Relaxed structures from a DFT study of these cases:
- bis(ethylcyclopentadienyl)ruthenium adsorbed on a full inhibitor layer of bis(dimethylamino)dimethylsilane (bound by SiMe2(NMe2)2 → SiC6H17N2* + ½ H2; 2.0 per nm²) on bare Mo(110)
- the reaction Ru(EtCp)2 → C14H17Ru* + H* (by C-H scission; Ru(EtCp)2 = bis(ethylcyclopentadienyl)ruthenium) at a full inhibitor layer of bis(dimethylamino)dimethylsilane (bound by SiMe2(NMe2)2 → SiC6H17N2* + ½ H2; 2.0 per nm²) on bare Mo(110)
- the reaction Ru(EtCp)2 → Ru(EtCp)* + EtCp* (Ru(EtCp)2 = bis(ethylcyclopentadienyl)ruthenium) at a full inhibitor layer of bis(dimethylamino)dimethylsilane (bound by SiMe2(NMe2)2 → SiC6H17N2* + ½ H2; 2.0 per nm²) on bare Mo(110)
- the reaction [C6H17N2Si]* + Ru(EtCp)2 → EtCp* + [C6H17N2Si]Ru(EtCp)* (Ru(EtCp)2 = bis(ethylcyclopentadienyl)ruthenium) at a full inhibitor layer of bis(dimethylamino)dimethylsilane (bound by SiMe2(NMe2)2 → SiC6H17N2* + ½ H2; 2.0 per nm²) on bare Mo(110)
- bis(ethylcyclopentadienyl)ruthenium adsorbed on a full inhibitor layer of bis(dimethylamino)dimethylsilane (bound by SiMe2(NMe2)2 → SiC6H17N2* + ½ H2; 2.0 per nm²), less one molecule per cell, on bare Mo(110)
- the reaction Ru(EtCp)2 → C14H17Ru* + H* (by C-H scission; Ru(EtCp)2 = bis(ethylcyclopentadienyl)ruthenium) at a full inhibitor layer of bis(dimethylamino)dimethylsilane (bound by SiMe2(NMe2)2 → SiC6H17N2* + ½ H2; 2.0 per nm²), less one molecule per cell, on bare Mo(110)

They can include metastable forms and reference structures, such as a clean host or a free molecule. Learned potentials proposed many of the starting structures, and made any amorphous part.

A slab (C12H34Mo88N4Si2), relaxed in r2SCAN+rVV10 with the first 44 atoms held:
140
Lattice="12.9631 0 0 -6.1003 11.8623 0 0 0 25" pbc="T T F"
Mo 6.482 0 6
Mo 9.15 0.539 6
Mo 11.819 1.078 6
Mo 1.525 1.618 6
Mo 4.194 2.157 6
Mo 6.863 2.696 6
Mo 9.532 3.235 6
Mo -0.762 3.774 6
Mo 1.906 4.314 6
Mo 4.575 4.853 6
Mo 7.244 5.392 6
Mo -3.05 5.931 6
Mo -0.381 6.47 6
Mo 2.288 7.01 6
Mo 4.957 7.549 6
Mo 7.625 8.088 6
Mo -2.669 8.627 6
Mo 0 9.166 6
Mo 2.669 9.706 6
Mo 5.338 10.245 6
Mo -4.957 10.784 6
Mo -2.288 11.323 6
Mo 0 0 8.223
Mo 2.669 0.539 8.223
Mo 5.338 1.078 8.223
Mo 8.007 1.618 8.223
Mo 10.676 2.157 8.223
Mo 0.381 2.696 8.223
Mo 3.05 3.235 8.223
Mo 5.719 3.774 8.223
Mo 8.388 4.314 8.223
Mo -1.906 4.853 8.223
Mo 0.763 5.392 8.223
Mo 3.431 5.931 8.223
Mo 6.1 6.47 8.223
Mo 8.769 7.01 8.223
Mo -1.525 7.549 8.223
Mo 1.144 8.088 8.223
Mo 3.813 8.627 8.223
Mo 6.482 9.166 8.223
Mo -3.813 9.706 8.223
Mo -1.144 10.245 8.223
Mo 1.525 10.784 8.223
Mo 4.194 11.323 8.223
Mo 6.862 2.696 10.445
Mo -0.768 3.77 10.448
Mo -0.383 6.468 10.442
Mo 2.283 7.009 10.448
Mo -4.973 10.794 10.44
Mo 6.477 0.011 10.456
Mo 9.14 0.53 10.475
Mo 11.812 1.075 10.469
Mo 1.532 1.619 10.467
Mo 4.198 2.158 10.451
Mo 9.517 3.221 10.468
Mo 1.904 4.316 10.46
Mo 4.578 4.848 10.463
Mo 7.26 5.405 10.468
Mo -3.04 5.942 10.457
Mo 4.946 7.548 10.466
Mo 7.631 8.098 10.473
Mo -2.679 8.62 10.476
Mo -0.001 9.167 10.466
Mo 2.661 9.714 10.465
Mo 5.348 10.243 10.457
Mo -2.287 11.313 10.461
Mo 8.386 4.348 12.55
Mo 0.805 5.353 12.549
Mo 0 0.001 12.585
Mo 2.671 0.567 12.585
Mo 5.35 1.102 12.571
Mo 10.689 2.161 12.595
Mo 0.394 2.686 12.596
Mo 3.062 3.23 12.606
Mo 5.702 3.781 12.598
Mo -1.91 4.834 12.58
Mo 3.434 5.916 12.622
Mo 6.079 6.454 12.571
Mo -1.494 7.494 12.637
Mo 1.155 8.052 12.578
Mo 3.802 8.579 12.56
Mo 6.498 9.18 12.591
Mo -3.764 9.712 12.621
Mo -1.153 10.298 12.63
Mo 4.197 11.334 12.618
Mo 7.995 1.623 12.732
Mo 8.725 7.034 12.737
Mo 1.558 10.769 12.67
C -2.664 9.957 14.606
C 2.834 10.778 14.568
H 3.925 11.09 14.641
H -1.56 10.168 14.703
H -2.243 5.393 14.922
H 10.458 1.524 15.044
H 9.85 3.2 14.962
N -1.401 7.338 15.016
H 7.699 9.449 15.019
H 2.865 9.758 14.987
N 8.335 1.734 15.117
H 0.705 7.343 15.124
N 8.608 7.508 15.122
H 6.566 8.072 15.067
H -0.492 5.448 15.23
H -3.104 10.793 15.167
H 7.53 3.671 15.336
H -0.031 8.944 15.308
H 5.725 -0.001 15.416
C 9.695 2.22 15.431
H 6.359 2.377 15.545
C -1.447 5.931 15.456
Si -2.807 8.349 15.496
C 7.516 8.462 15.462
H 8.962 5.469 15.624
C -0.141 7.893 15.567
H 7.281 5.976 15.661
Si 8.172 0.051 15.814
C 7.385 2.672 15.756
C 8.302 6.285 15.9
C 0.28 11.676 16.27
H 9.856 2.312 16.515
H -1.636 5.841 16.537
H 4.692 10.919 16.462
H 7.411 8.576 16.55
H 0.126 10.649 16.608
H -0.093 7.767 16.657
H 7.544 2.718 16.845
H 8.372 6.471 16.981
H 6.066 0.474 17.08
N 2.962 11.79 17.299
C -2.73 8.549 17.363
C 4.355 11.395 17.383
H 11.118 0.389 17.581
H -1.875 9.176 17.63
H -3.621 9.06 17.737
H -2.635 7.608 17.91
H 4.497 10.676 18.2
H 7.564 0.775 18.514
C 8.617 0.501 18.554
H 9.191 1.404 18.819
H 2.646 11.647 19.375

A slab (C26H52Mo88N4RuSi2), relaxed in r2SCAN+rVV10 with the first 44 atoms held:
173
Lattice="12.9631 0 0 -6.1003 11.8623 0 0 0 27.5" pbc="T T F"
Mo 6.482 0 6
Mo 9.15 0.539 6
Mo 11.819 1.078 6
Mo 1.525 1.618 6
Mo 4.194 2.157 6
Mo 6.863 2.696 6
Mo 9.532 3.235 6
Mo -0.762 3.774 6
Mo 1.906 4.314 6
Mo 4.575 4.853 6
Mo 7.244 5.392 6
Mo -3.05 5.931 6
Mo -0.381 6.47 6
Mo 2.288 7.01 6
Mo 4.957 7.549 6
Mo 7.625 8.088 6
Mo -2.669 8.627 6
Mo 0 9.166 6
Mo 2.669 9.706 6
Mo 5.338 10.245 6
Mo -4.957 10.784 6
Mo -2.288 11.323 6
Mo 0 0 8.223
Mo 2.669 0.539 8.223
Mo 5.338 1.078 8.223
Mo 8.007 1.618 8.223
Mo 10.676 2.157 8.223
Mo 0.381 2.696 8.223
Mo 3.05 3.235 8.223
Mo 5.719 3.774 8.223
Mo 8.388 4.314 8.223
Mo -1.906 4.853 8.223
Mo 0.763 5.392 8.223
Mo 3.431 5.931 8.223
Mo 6.1 6.47 8.223
Mo 8.769 7.01 8.223
Mo -1.525 7.549 8.223
Mo 1.144 8.088 8.223
Mo 3.813 8.627 8.223
Mo 6.482 9.166 8.223
Mo -3.813 9.706 8.223
Mo -1.144 10.245 8.223
Mo 1.525 10.784 8.223
Mo 4.194 11.323 8.223
Mo 4.211 2.137 10.405
Mo 7.288 5.413 10.449
Mo -0.389 6.467 10.426
Mo 2.261 7.007 10.443
Mo -4.979 10.791 10.435
Mo 6.491 0.006 10.459
Mo 9.153 0.534 10.48
Mo 11.815 1.076 10.469
Mo 1.534 1.623 10.471
Mo 6.874 2.7 10.453
Mo 9.536 3.227 10.469
Mo -0.764 3.787 10.466
Mo 1.9 4.299 10.476
Mo 4.592 4.859 10.456
Mo -3.031 5.946 10.471
Mo 4.947 7.55 10.467
Mo 7.621 8.086 10.485
Mo -2.684 8.623 10.474
Mo -0.005 9.162 10.463
Mo 2.68 9.713 10.472
Mo 5.338 10.238 10.463
Mo -2.291 11.315 10.459
Mo 2.692 0.562 12.545
Mo 5.712 3.747 12.516
Mo 5.357 1.085 12.562
Mo 10.679 2.151 12.588
Mo 3.106 3.198 12.617
Mo 8.421 4.366 12.58
Mo -1.927 4.857 12.606
Mo 3.44 5.91 12.619
Mo -1.485 7.531 12.641
Mo 1.119 8.06 12.567
Mo 3.812 8.585 12.6
Mo 6.497 9.207 12.581
Mo -3.773 9.717 12.621
Mo -1.159 10.308 12.633
Mo 1.53 10.744 12.62
Mo 6.838 11.851 12.556
Mo 8.02 1.659 12.698
Mo 0.363 2.676 12.726
Mo 0.795 5.376 12.677
Mo 6.076 6.478 12.717
Mo 8.732 7.097 12.741
Mo 4.126 11.352 12.703
H 6.808 4.899 13.628
C 4.688 6.418 14.405
Ru 1.914 4.294 14.496
H 0.081 1.927 14.616
C -2.715 10.098 14.597
H 1.777 10.629 14.633
C 2.889 10.899 14.604
H -1.621 10.366 14.709
H -2.286 5.544 14.937
H 4.415 8.572 14.933
H 7.643 9.572 14.931
H 5.906 2.309 15.019
N -1.451 7.498 15.01
H 4.584 4.289 15.082
C 4.091 5.258 15.072
C 4.062 7.546 15.066
H 6.54 8.176 15.13
H 3.299 10.008 15.091
H -3.204 10.924 15.129
H 6.154 0.563 15.215
H 2.673 1.289 15.206
N 7.935 1.727 15.157
C 0.815 2.564 15.204
H 7.764 3.822 15.158
H -0.53 5.637 15.242
H 0.657 7.51 15.153
N 8.583 7.653 15.151
H 5.529 11.406 15.189
H -0.091 9.113 15.345
C 6.513 1.549 15.531
H 9.407 3.21 15.483
C -1.495 6.098 15.464
Si -2.842 8.506 15.512
C 7.489 8.617 15.452
C -0.199 8.054 15.581
C 2.041 1.996 15.73
C 8.345 3.048 15.67
H 7.261 6.129 15.73
H 8.958 5.649 15.76
Si 8.944 0.387 15.852
C 8.273 6.461 15.976
C 3.243 5.716 16.136
C 3.244 7.124 16.131
H -0.678 3.855 16.241
C 5.531 11.849 16.193
H 12.582 0.514 16.327
C 0.303 3.41 16.256
N 10.519 0.916 16.354
H -1.673 6.02 16.549
H 7.417 8.815 16.531
H 6.36 1.658 16.611
H 8.133 3.14 16.747
H -0.174 7.911 16.668
H 4.132 0.409 16.838
H 2.174 8.871 16.764
H 5.503 11.029 16.932
C 2.243 2.463 17.035
H 2.878 5.106 16.954
H 8.313 6.701 17.047
C 2.645 7.982 17.198
H 1.005 11.175 17.203
C 1.159 3.313 17.36
C -2.741 8.722 17.376
C 1.95 11.682 17.413
H 4.276 2.818 17.57
H -1.896 9.366 17.628
C 10.622 1.572 17.654
H 11.581 2.092 17.727
H 1.855 7.423 17.71
H 4.473 9.021 17.744
H 9.828 2.305 17.794
H -3.638 9.216 17.758
C 3.877 0.72 17.855
C 3.437 2.183 17.89
H -2.621 7.784 17.925
H 2.597 10.974 17.938
H 7.839 0.636 18.111
H 3.073 0.069 18.204
C 3.695 8.421 18.224
H 1.041 3.838 18.301
H 4.754 0.551 18.484
H 10.567 0.852 18.486
H 4.179 7.55 18.671
H 3.216 2.478 18.921
H 3.25 9.014 19.026
